Relaxed point defects in CuBS2 (I-42d)

Each is one defect in a periodic cell, named by the atoms that it adds and removes. Nearby atoms may have rearranged, and its site needn't be the most stable one. Unless it was free, the lattice is the bulk crystal's, which may come from another functional.

P in place of one S atom (B32Cu32PS63, charge -1), relaxed in r2SCAN:
128
Lattice="0 -9.9757 -9.0425 -9.9757 0 -9.0425 9.9757 0 -9.0425" pbc="T T T"
S -1.257 -9.002 -23.724
S -4.004 -8.725 -21.483
S 0.975 -8.73 -21.478
S -0.979 -6.234 -21.479
B -0.002 -7.485 -20.351
B -4.99 -7.49 -20.345
S -1.254 -8.461 -19.215
S 3.738 -8.461 -19.216
S -6.234 -8.441 -19.226
S -3.738 -6.502 -19.217
S 1.245 -6.502 -19.217
S -1.251 -3.475 -19.212
Cu -9.952 -9.96 -18.084
Cu -5.016 -9.967 -18.093
Cu 4.991 -9.971 -18.088
B -7.513 -7.505 -18.061
B -2.501 -7.483 -18.079
B 2.492 -7.481 -18.084
Cu -0.001 -4.987 -18.087
B -2.495 -2.492 -18.072
P -8.508 -8.732 -16.959
S -3.485 -8.731 -16.956
S 1.51 -8.731 -16.955
S 6.506 -8.729 -16.954
S -6.5 -6.22 -16.959
S 3.471 -6.232 -16.953
S -3.477 -3.746 -16.954
S 1.508 -3.739 -16.955
S -1.513 -1.241 -16.968
S -1.518 -6.234 -16.95
B -7.516 -9.951 -15.844
Cu -9.954 -7.499 -15.841
Cu -5.015 -7.494 -15.827
Cu -0.004 -7.484 -15.825
Cu 4.985 -7.486 -15.832
B -7.479 -5.001 -15.824
B -2.5 -4.987 -15.819
B 2.489 -4.98 -15.824
Cu -0.004 -2.476 -15.826
B -2.484 -0.002 -15.822
S -6.23 -9.015 -14.684
S -1.251 -8.996 -14.694
S 3.741 -8.997 -14.693
S -8.737 -5.962 -14.687
S -3.751 -5.97 -14.697
S 1.242 -5.964 -14.692
S 6.232 -5.968 -14.699
S -6.24 -4.007 -14.687
S -1.247 -4.002 -14.7
S 3.741 -4.008 -14.691
S -3.747 -0.985 -14.699
S 1.247 -0.99 -14.671
B -4.99 -9.966 -13.561
B -0.004 -9.973 -13.555
Cu -7.483 -7.491 -13.581
Cu -2.501 -7.479 -13.572
Cu 2.491 -7.48 -13.569
Cu 7.486 -7.473 -13.574
B -9.965 -4.985 -13.567
B -4.991 -4.987 -13.56
B -0.009 -4.984 -13.56
B 4.988 -4.99 -13.564
Cu -2.495 -2.492 -13.57
Cu 2.501 -2.494 -13.56
B -4.985 -0.003 -13.559
B -0.006 -0.013 -13.568
S -4.004 -8.728 -12.425
S 0.975 -8.725 -12.431
S -5.97 -6.24 -12.437
S -0.991 -6.234 -12.442
S 4.012 -6.236 -12.441
S -8.997 -3.74 -12.435
S -4.008 -3.739 -12.432
S 0.971 -3.739 -12.432
S 5.969 -3.739 -12.434
S -0.992 -1.251 -12.423
S -5.971 -1.243 -12.428
S 4.012 -1.248 -12.427
Cu 2.488 -9.967 -11.297
B -4.985 -7.478 -11.303
B -0.005 -7.47 -11.294
Cu -7.487 -4.992 -11.312
Cu -2.498 -4.991 -11.306
Cu 2.497 -4.987 -11.316
Cu 7.481 -4.991 -11.305
B -9.966 -2.501 -11.299
B -4.991 -2.493 -11.301
B -0.01 -2.498 -11.302
B 4.989 -2.49 -11.301
Cu -2.506 -0.002 -11.304
Cu 2.487 -0.003 -11.309
Cu 7.482 -0.009 -11.305
S -1.261 -8.456 -10.186
S -3.744 -6.495 -10.166
S 1.25 -6.491 -10.194
S -6.244 -3.472 -10.178
S -1.25 -3.48 -10.164
S 3.739 -3.473 -10.177
S -8.739 -1.522 -10.182
S -3.749 -1.511 -10.169
S 1.245 -1.518 -10.174
S 6.235 -1.515 -10.168
Cu -4.994 -4.978 -9.05
Cu 0.002 -5.005 -9.05
Cu -0.002 0 -9.051
B -2.483 -7.48 -9.041
Cu 4.983 -4.985 -9.043
B -7.482 -2.479 -9.038
B -2.502 -2.495 -9.043
B 2.49 -2.5 -9.039
S -1.51 -6.238 -7.9
S -3.479 -3.739 -7.911
S 1.51 -3.746 -7.912
S -6.502 -1.258 -7.906
S -1.518 -1.245 -7.915
S 3.473 -1.247 -7.913
B -2.494 -4.991 -6.792
Cu -4.996 -2.496 -6.795
Cu -0.005 -2.497 -6.79
Cu 4.981 -2.503 -6.783
B -2.501 0.001 -6.784
B 2.493 -0.002 -6.78
S -1.247 -4.01 -5.656
S -3.741 -0.979 -5.65
S 1.241 -0.979 -5.65
Cu -2.49 -2.493 -4.532
Cu 2.491 -2.488 -4.523
S -0.98 -1.252 -3.39

P in place of one S atom (B32Cu32PS63, atomic moments summing to 0.7 μB), relaxed in r2SCAN:
128
Lattice="0 -9.9757 -9.0425 -9.9757 0 -9.0425 9.9757 0 -9.0425" pbc="T T T"
B 2.491 -9.97 -24.857
S -1.257 -9.01 -23.719
S -4.001 -8.729 -21.481
S 0.98 -8.731 -21.475
S -0.976 -6.237 -21.479
Cu 2.491 -4.993 -20.35
B -4.98 -7.484 -20.35
B 0.003 -7.485 -20.344
B 4.989 -7.482 -20.338
Cu -2.487 -4.992 -20.35
S -6.219 -8.451 -19.225
S -1.247 -8.463 -19.213
S 3.739 -8.462 -19.21
S -3.731 -6.502 -19.217
S 1.248 -6.502 -19.213
S -1.246 -3.478 -19.21
Cu -4.994 -9.974 -18.091
B -2.493 -7.483 -18.079
B 2.493 -7.482 -18.079
B 7.473 -7.477 -18.079
Cu 0.007 -4.987 -18.086
B -2.499 -2.503 -18.078
B 2.505 -2.487 -18.064
P -8.466 -8.728 -16.955
S -3.476 -8.73 -16.954
S 1.514 -8.731 -16.953
S 6.498 -8.73 -16.951
S -6.494 -6.23 -16.962
S -1.512 -6.233 -16.95
S 3.473 -6.231 -16.95
S -3.476 -3.747 -16.951
S -1.523 -1.25 -16.955
S 1.514 -3.738 -16.948
Cu -9.962 -7.526 -15.864
B -2.493 -9.974 -15.823
Cu -4.997 -7.487 -15.826
Cu 0.002 -7.483 -15.826
Cu 4.982 -7.481 -15.826
B -7.472 -4.999 -15.838
B -2.494 -4.99 -15.819
B 2.494 -4.985 -15.817
Cu -0.001 -2.481 -15.824
B -2.502 -0.003 -15.817
S -6.221 -9.007 -14.684
S -1.244 -8.994 -14.692
S 3.742 -8.996 -14.693
S -8.732 -5.988 -14.711
S -3.745 -5.969 -14.693
S 1.246 -5.965 -14.689
S 6.235 -5.966 -14.693
S -6.242 -4.014 -14.69
S -1.245 -4.003 -14.697
S 3.747 -4.008 -14.69
S -3.748 -0.988 -14.695
S 1.256 -0.998 -14.666
B 0.002 -9.973 -13.559
Cu -7.477 -7.487 -13.571
Cu -2.495 -7.481 -13.569
Cu 2.498 -7.478 -13.569
Cu 7.487 -7.479 -13.571
B -4.99 -4.991 -13.559
B -0.003 -4.983 -13.56
B 4.991 -4.988 -13.558
B 9.972 -4.993 -13.569
Cu -2.493 -2.494 -13.567
Cu 2.51 -2.507 -13.553
B -4.987 -0.001 -13.561
B 0.006 -0.02 -13.554
B 4.991 0 -13.554
S -4.004 -8.726 -12.425
S 0.979 -8.725 -12.429
S -5.969 -6.24 -12.431
S -0.986 -6.233 -12.441
S 4.015 -6.236 -12.438
S -8.999 -3.74 -12.43
S -4.01 -3.741 -12.432
S 0.973 -3.739 -12.431
S 5.975 -3.739 -12.43
S -0.985 -1.253 -12.421
S -5.969 -1.247 -12.432
S 4.015 -1.249 -12.425
Cu 2.497 -9.97 -11.304
B 0.007 -7.462 -11.307
Cu -2.497 -4.989 -11.306
Cu 2.507 -4.976 -11.321
B -4.989 -2.493 -11.301
B -0.004 -2.5 -11.297
B 4.992 -2.493 -11.299
B 9.971 -2.487 -11.292
Cu -2.499 -0.002 -11.303
Cu 2.493 -0.006 -11.305
Cu 7.483 0 -11.3
S -1.262 -8.443 -10.186
S -3.745 -6.493 -10.165
S 1.261 -6.485 -10.199
S -6.244 -3.471 -10.175
S -1.249 -3.482 -10.162
S 3.743 -3.472 -10.172
S -8.724 -1.495 -10.152
S -3.741 -1.514 -10.17
S 1.247 -1.517 -10.173
S 6.239 -1.515 -10.167
B 2.495 -7.491 -9.053
Cu 0.009 -9.931 -9.02
Cu -4.996 -4.978 -9.046
Cu 0.003 -5.006 -9.049
Cu 4.995 -4.984 -9.049
B -2.495 -2.494 -9.038
B 2.492 -2.497 -9.041
Cu 0.004 0 -9.048
Cu 4.987 -0.001 -9.045
S -1.522 -6.23 -7.898
S -3.479 -3.739 -7.91
S 1.514 -3.749 -7.916
S -6.493 -1.253 -7.903
S -1.513 -1.246 -7.911
S 3.473 -1.249 -7.911
B -2.5 -4.979 -6.779
Cu -4.982 -2.497 -6.783
Cu 0.002 -2.496 -6.789
Cu 4.978 -2.507 -6.786
B 2.494 -0.001 -6.779
S -1.245 -4.003 -5.652
S -3.736 -0.979 -5.647
S 1.244 -0.98 -5.65
Cu -2.487 -2.489 -4.526
Cu 2.494 -2.49 -4.523
S -0.978 -1.247 -3.386
